Relaxed structures from a DFT study of interstitial H near the interface of pseudomorphic Si0.75Ge0.25 on Si(001)

They can include metastable forms and reference structures, such as a clean host or a free molecule. Learned potentials proposed many of the starting structures, and made any amorphous part.

A periodic cell (Ge60HSi420, charge -1), relaxed in HSE06:
481
Lattice="12.174 12.174 0 -12.174 12.174 0 0 0 32.9198" pbc="T T T"
Si -0.61 1.855 0.69
Ge -1.83 5.475 0.713
Si 1.83 6.684 0.707
Si -6.706 7.927 0.704
Si 5.469 7.927 0.704
Ge -3.054 9.135 0.712
Ge 9.121 9.136 0.712
Ge 0.63 10.308 0.688
Si -7.904 11.566 0.713
Si 4.27 11.566 0.714
Si -4.26 12.773 0.684
Si 7.915 12.774 0.684
Si -0.61 14.029 0.69
Si -9.136 15.205 0.709
Si 3.037 15.206 0.709
Si -5.495 16.462 0.687
Si 6.679 16.463 0.686
Ge -1.83 17.649 0.712
Si 1.829 18.858 0.707
Ge 0.63 22.482 0.688
Ge 0.013 0.026 2.086
Si -1.205 3.633 2.105
Si 2.406 4.849 2.058
Si -6.068 6.111 2.052
Si 6.106 6.11 2.052
Si -2.423 7.31 2.119
Si 1.231 8.478 2.107
Si -7.318 9.739 2.086
Si 4.856 9.739 2.086
Si -3.705 10.98 2.086
Si 8.47 10.98 2.086
Ge 0.012 12.2 2.086
Si -8.515 13.389 2.079
Si 3.659 13.389 2.078
Ge -4.864 14.618 2.081
Ge 7.31 14.619 2.081
Si -1.205 15.807 2.104
Si 2.405 17.024 2.058
Si -2.423 19.484 2.119
Si 1.231 20.652 2.108
Ge 4.248 5.497 3.437
Si -4.264 6.711 3.436
Ge 4.247 17.671 3.437
Si -4.264 18.885 3.435
Si -3.01 3.03 3.477
Si 0.603 4.276 3.459
Si -0.592 7.894 3.476
Si -9.135 9.136 3.466
Si 3.039 9.136 3.466
Si -5.506 10.354 3.461
Si 6.668 10.354 3.46
Ge -1.87 11.569 3.497
Ge 10.305 11.569 3.498
Si -10.309 12.785 3.467
Si 1.865 12.785 3.467
Si -6.705 13.97 3.461
Si 5.468 13.97 3.461
Si -3.01 15.203 3.477
Si 0.602 16.45 3.46
Si -0.592 20.067 3.477
Si 3.609 7.32 4.841
Si -4.88 8.517 4.788
Si 7.294 8.517 4.787
Si -1.201 9.708 4.829
Si -9.707 10.975 4.825
Si 2.466 10.975 4.824
Si -6.087 12.177 4.84
Si 6.087 12.177 4.839
Si 3.609 19.494 4.841
Si -1.2 21.882 4.829
Ge 1.209 2.435 4.871
Ge -3.642 4.88 4.854
Si 0.005 6.077 4.856
Si -2.456 13.418 4.896
Si 9.719 13.42 4.896
Ge 1.208 14.609 4.871
Ge -7.306 15.799 4.878
Ge 4.867 15.8 4.877
Ge -3.642 17.053 4.854
Si 0.004 18.251 4.858
Si 1.822 6.682 6.226
Ge -6.695 7.884 6.207
Ge 5.479 7.884 6.205
Ge -3.04 9.078 6.204
Ge 0.619 10.369 6.225
Si -7.914 11.617 6.203
Si 4.26 11.618 6.201
Si -4.289 12.816 6.225
Si 7.884 12.816 6.224
Si 1.821 18.856 6.226
Ge -3.04 21.251 6.204
Ge 0.62 22.542 6.225
Si -0.642 1.826 6.275
Si 3.029 3.049 6.289
Si -1.789 5.464 6.253
Si -0.643 13.999 6.274
Si 3.028 15.224 6.288
Si -5.467 16.426 6.266
Si 6.706 16.427 6.264
Si -1.791 17.637 6.255
Si -0.001 0.029 7.647
Si -1.217 3.651 7.642
Si 2.428 4.878 7.626
Si -2.452 7.245 7.62
Si 1.206 8.498 7.584
Ge -7.294 9.787 7.603
Ge 4.88 9.787 7.601
Ge -3.636 10.976 7.616
Ge 8.539 10.976 7.614
Si -0.003 12.203 7.648
Si -8.519 13.399 7.623
Si 3.654 13.399 7.622
Si -4.873 14.613 7.624
Si 7.3 14.615 7.62
Si -1.22 15.822 7.642
Si 2.427 17.052 7.627
Si -6.095 18.226 7.627
Si 6.079 18.225 7.628
Si -2.454 19.419 7.621
Si 1.208 20.671 7.585
Si 0.614 4.266 9.004
Si 4.261 5.444 8.991
Si -4.27 6.646 8.976
Ge -0.621 7.917 9.008
Ge 3.003 9.144 9.004
Si -5.464 10.357 9.007
Si 6.71 10.356 9.004
Si -1.8 11.576 9.031
Si 10.375 11.575 9.027
Si -10.341 12.805 8.994
Si 1.832 12.805 8.993
Si -6.698 14.028 8.985
Si 5.474 14.03 8.982
Si -3.052 15.202 9.002
Si 9.121 15.205 8.996
Si 0.611 16.437 9.001
Si 4.26 17.618 8.992
Si -4.272 18.818 8.978
Ge -0.621 20.088 9.006
Ge 3.003 21.318 9.006
Si 1.254 2.454 10.363
Si -3.69 4.842 10.356
Si 0.026 6.075 10.387
Ge 3.658 7.267 10.412
Ge -4.857 8.501 10.379
Ge 7.315 8.503 10.379
Si -1.227 9.763 10.419
Si -9.799 10.988 10.38
Si 2.371 10.987 10.377
Ge -6.058 12.202 10.385
Ge 6.115 12.202 10.38
Si -2.448 13.385 10.376
Si 9.726 13.388 10.365
Si 1.252 14.627 10.363
Si -7.308 15.821 10.384
Si 4.865 15.819 10.385
Si -3.695 17.013 10.36
Si 0.021 18.243 10.384
Ge 3.658 19.441 10.415
Si -1.222 21.937 10.415
Ge -0.591 1.797 11.742
Ge -1.855 5.509 11.738
Ge -1.86 17.679 11.739
Si 3.047 3.056 11.761
Si 1.807 6.671 11.798
Si -6.672 7.874 11.8
Si 5.5 7.872 11.798
Si -3.043 9.167 11.79
Si 9.136 9.161 11.784
Si 0.603 10.343 11.775
Ge -7.955 11.578 11.772
Ge 4.217 11.578 11.766
Si -4.225 12.802 11.801
Si 7.95 12.803 11.791
Ge -0.586 13.97 11.75
Si 3.043 15.23 11.763
Si -5.49 16.422 11.762
Si 6.685 16.431 11.756
Si 1.802 18.839 11.791
Si 0.605 22.515 11.773
Si -2.479 7.339 13.141
Si 1.237 8.524 13.127
Si -4.87 14.62 13.145
Si 7.321 14.629 13.128
Si -2.478 19.511 13.145
Si 1.234 20.688 13.119
Ge -1.217 3.659 13.181
Si 2.448 4.863 13.153
Ge -7.28 9.713 13.191
Ge 4.878 9.711 13.188
Si -3.664 10.97 13.172
Si 8.529 10.973 13.157
Si 0.004 12.132 13.17
Si -8.554 13.424 13.152
Si 3.607 13.415 13.151
Ge -1.224 15.83 13.184
Si 2.447 17.038 13.154
Si -6.079 18.234 13.159
Si 6.095 18.236 13.162
Si 0 24.311 13.159
Si 0.651 4.252 14.53
Si 4.265 5.477 14.528
Si -4.268 6.705 14.529
Ge -0.623 7.947 14.515
Si 10.352 11.549 14.523
Si -1.831 11.558 14.524
Si 1.824 12.746 14.522
Si -10.35 12.751 14.495
Ge 5.475 14.004 14.529
Si -3.091 15.242 14.545
Si 9.09 15.248 14.542
Si 0.646 16.431 14.526
Si 4.262 17.656 14.533
Si -4.271 18.875 14.53
Ge -0.625 20.125 14.515
Si 3.019 21.27 14.529
Si 3.016 9.103 14.557
Si -5.46 10.394 14.591
Si 6.732 10.357 14.554
Ge -6.695 13.963 14.564
Si -9.777 10.929 15.842
Ge 1.238 2.41 15.925
Si -3.663 4.89 15.91
Ge 0.017 6.071 15.932
Si 3.654 7.291 15.909
Si -4.858 8.53 15.895
Si 7.308 8.52 15.907
Si -1.233 9.775 15.928
Si 2.43 10.942 15.904
Si 6.085 12.151 15.926
Ge -2.481 13.388 15.925
Ge 9.72 13.394 15.91
Ge 1.226 14.59 15.924
Si -7.297 15.853 15.913
Si 4.872 15.857 15.924
Si -3.664 17.062 15.912
Ge 0.021 18.249 15.93
Si 3.661 19.475 15.91
Si -1.228 21.947 15.939
Si -6.227 12.102 16.025
Si -0.617 1.827 17.319
Si -1.851 5.466 17.299
Si 1.858 6.71 17.313
Si -6.67 7.902 17.262
Si 5.479 7.916 17.266
Si -3.049 9.133 17.281
Si 9.124 9.126 17.276
Si 0.603 10.364 17.278
Si 4.252 11.554 17.273
Si -4.344 12.752 17.287
Si 7.883 12.763 17.307
Si -0.628 14.003 17.315
Si 3.077 15.228 17.303
Si -9.089 15.254 17.3
Si -5.479 16.446 17.28
Si 6.7 16.44 17.283
Si -1.848 17.641 17.295
Si 1.865 18.877 17.311
Si 0.624 22.538 17.275
Si -8.188 11.468 17.473
H -9.517 11.038 18.465
Si -6.083 6.086 18.642
Si 6.087 6.095 18.642
Si -2.436 7.309 18.644
Si 1.219 8.54 18.645
Si 4.867 9.735 18.639
Si -3.657 10.959 18.648
Si -12.163 12.173 18.65
Si 3.665 13.386 18.644
Si -4.868 14.61 18.639
Si 7.302 14.609 18.645
Si -2.433 19.481 18.644
Si 1.233 20.713 18.639
Si -1.223 3.655 18.662
Si 2.439 4.881 18.664
Si -7.263 9.686 18.666
Si 8.518 10.943 18.653
Si 0 12.178 18.656
Si -8.506 13.453 18.672
Si -1.223 15.831 18.663
Si 2.451 17.045 18.662
Si 0.609 4.263 20.017
Si 4.269 5.484 20.016
Si -4.261 6.701 20.008
Si -0.607 7.916 20.003
Si -9.118 9.143 19.997
Si 3.044 9.138 20.008
Si -5.46 10.335 20.017
Si 6.691 10.342 20.009
Si -1.829 11.564 20.006
Si 10.352 11.564 20.001
Si -10.33 12.785 19.993
Si 1.832 12.789 20.005
Si -6.678 14.024 20.019
Si 5.483 13.998 20.012
Si -3.05 15.215 20.009
Si 9.126 15.212 20.015
Si 0.613 16.442 20.01
Si 4.271 17.66 20.02
Si -4.261 18.875 20.005
Si -0.595 20.088 19.993
Si 1.213 2.426 21.367
Si -3.654 4.871 21.367
Si 0.001 6.092 21.367
Si 3.653 7.31 21.37
Si -4.865 8.518 21.383
Si 7.305 8.521 21.371
Si -1.22 9.739 21.367
Si -9.727 10.964 21.356
Si 2.438 10.963 21.369
Si -6.086 12.173 21.362
Si 6.091 12.171 21.369
Si -2.438 13.389 21.368
Si 9.74 13.385 21.37
Si 1.219 14.613 21.366
Si -7.299 15.836 21.383
Si 4.873 15.827 21.37
Si -3.656 17.046 21.367
Si 0.004 18.268 21.368
Si 3.644 19.487 21.37
Si -1.209 21.912 21.361
Si -0.61 1.832 22.73
Si 3.037 3.049 22.726
Si -1.825 5.48 22.727
Si 1.827 6.7 22.729
Si -6.7 7.91 22.73
Si 5.479 7.916 22.732
Si -3.039 9.126 22.737
Si 0.608 10.35 22.725
Si -7.913 11.569 22.727
Si 4.263 11.569 22.73
Si -4.263 12.779 22.727
Si 7.916 12.779 22.73
Si -0.609 14.001 22.725
Si 3.044 15.221 22.728
Si -5.475 16.442 22.738
Si 6.698 16.435 22.731
Si -1.825 17.654 22.723
Si 1.83 18.868 22.733
Si -3.036 21.306 22.724
Si 0.62 22.527 22.719
Si 0.001 0.001 24.083
Si -1.22 3.654 24.09
Si 2.435 4.872 24.088
Si -6.086 6.088 24.09
Si 6.089 6.093 24.095
Si -2.43 7.301 24.093
Si 1.218 8.526 24.088
Si -7.301 9.742 24.085
Si 4.872 9.743 24.089
Si -3.651 10.957 24.091
Si 8.526 10.955 24.089
Si -0.001 12.176 24.087
Si -8.521 13.397 24.084
Si 3.652 13.395 24.088
Si -4.867 14.607 24.087
Si 7.307 14.607 24.088
Si -1.217 15.828 24.086
Si 2.432 17.043 24.091
Si -2.433 19.479 24.086
Si 1.218 20.699 24.084
Si 0.608 4.264 25.448
Si 4.26 5.481 25.449
Si -9.129 9.135 25.443
Si 3.044 9.134 25.447
Si -5.478 10.347 25.448
Si 6.698 10.348 25.449
Si 10.352 11.568 25.449
Si -10.347 12.787 25.443
Si 1.825 12.786 25.447
Si -6.696 14.001 25.445
Si 5.479 14.001 25.447
Si -3.042 15.216 25.447
Si 0.607 16.435 25.45
Si 4.261 17.652 25.448
Si -0.607 20.089 25.446
Si -3.044 3.044 25.451
Si -4.259 6.693 25.45
Si -0.606 7.913 25.452
Si -1.825 11.567 25.45
Si -4.256 18.872 25.45
Si 1.218 2.438 26.807
Si -3.655 4.866 26.812
Si 0.001 6.088 26.812
Si 3.652 7.307 26.805
Si -4.867 8.521 26.807
Si 7.309 8.523 26.809
Si -1.216 9.741 26.809
Si -9.738 10.961 26.803
Si 2.436 10.961 26.806
Si -6.089 12.175 26.806
Si 6.086 12.174 26.807
Si -2.434 13.393 26.812
Si 9.741 13.393 26.811
Si 1.216 14.611 26.81
Si -7.304 15.826 26.805
Si 4.87 15.826 26.806
Si -3.653 17.041 26.808
Si -0.001 18.263 26.808
Si 3.652 19.481 26.802
Si -1.216 21.914 26.808
Si -0.606 1.831 28.171
Si 3.046 3.046 28.167
Si -1.828 5.475 28.169
Si 1.829 6.699 28.168
Si -6.695 7.91 28.161
Si 5.48 7.911 28.163
Si -3.043 9.133 28.169
Si 9.132 9.135 28.17
Si 0.612 10.35 28.167
Si -7.915 11.568 28.168
Si 4.26 11.568 28.169
Si -4.265 12.783 28.167
Si 7.91 12.784 28.168
Si -0.607 14.003 28.173
Si 3.045 15.22 28.168
Si -5.481 16.433 28.168
Si 6.691 16.432 28.171
Si -1.828 17.649 28.168
Si 1.828 18.874 28.165
Si 0.613 22.524 28.165
Si -1.217 3.654 29.537
Si 2.438 4.873 29.526
Si 6.079 6.084 29.525
Si -2.44 7.301 29.524
Si 1.222 8.526 29.527
Si -7.302 9.736 29.519
Si 4.873 9.736 29.52
Si -3.653 10.96 29.529
Si 8.521 10.961 29.531
Si -12.168 12.176 29.525
Si 0.005 12.176 29.527
Si -8.521 13.396 29.53
Si 3.653 13.396 29.531
Si -4.875 14.606 29.53
Si 7.299 14.606 29.532
Si -1.218 15.828 29.536
Si 2.437 17.048 29.525
Si 6.078 18.259 29.526
Si -2.44 19.475 29.523
Si 1.222 20.7 29.526
Si 0.617 4.265 30.889
Si 4.257 5.48 30.896
Si -4.272 6.697 30.881
Si -0.61 7.908 30.875
Si -9.119 9.126 30.886
Si 3.055 9.126 30.887
Si -5.484 10.35 30.885
Si 6.691 10.351 30.886
Si -1.823 11.574 30.883
Si 10.353 11.575 30.883
Si -10.345 12.784 30.891
Si 1.829 12.784 30.892
Si -6.7 14.002 30.899
Si 5.474 14.002 30.9
Si -3.05 15.214 30.89
Si 9.125 15.214 30.89
Si 0.617 16.44 30.889
Si 4.255 17.655 30.896
Si -4.272 18.871 30.881
Si -0.61 20.083 30.874
Si -3.68 4.867 32.234
Si 0.02 6.098 32.242
Si -4.901 8.515 32.239
Si 7.274 8.516 32.239
Si -1.221 9.735 32.217
Si -9.699 10.961 32.237
Si 2.475 10.961 32.237
Si -3.68 17.041 32.234
Si 0.02 18.273 32.242
Si -1.221 21.91 32.216
Si 1.22 2.438 32.252
Si 3.65 7.304 32.264
Si -6.088 12.171 32.255
Si 6.086 12.171 32.256
Si -2.431 13.393 32.257
Si 9.743 13.393 32.257
Si 1.22 14.612 32.252
Si -7.318 15.828 32.261
Si 4.856 15.828 32.261
Si 3.649 19.479 32.264
